Relaxed crystal structures

Cu3TiO4 (P2/m), relaxed in r2SCAN+U:
{"group": "P2/m", "cell": {"a": 5.468, "b": 2.959, "c": 6.029, "beta": 109.08}, "sites": [["Cu", "1a", 0, 0, 0], ["Cu", "1e", 0.5, 0.5, 0], ["Cu", "1f", 0, 0.5, 0.5], ["Ti", "1g", 0.5, 0, 0.5], ["O", "2m", 0.1154, 0, 0.3316], ["O", "2n", 0.4502, 0.5, 0.6892]]}

Mn2TiO4 (Imma), relaxed in r2SCAN+U:
{"group": "Imma", "cell": {"a": 6.097, "b": 6.046, "c": 8.868}, "sites": [["Ti", "4a", 0, 0, 0], ["Mn", "4d", 0.25, 0.25, 0.75], ["Mn", "4e", 0, 0.25, 0.3636], ["O", "8h", 0, -0.0095, 0.2188], ["O", "8i", 0.2179, 0.25, 0.0006]]}

TiVO4 (C2221), relaxed in PBE0:
{"group": "C222_1", "cell": {"a": 5.278, "b": 9.566, "c": 5.289}, "sites": [["Ti", "4a", 0.2398, 0, 0], ["V", "4b", 0, 0.2552, 0.25], ["O", "4b", 0, 0.0384, 0.25], ["O", "4b", 0, 0.4488, 0.25], ["O", "8c", 0.2466, 0.2099, 0.0137]]}
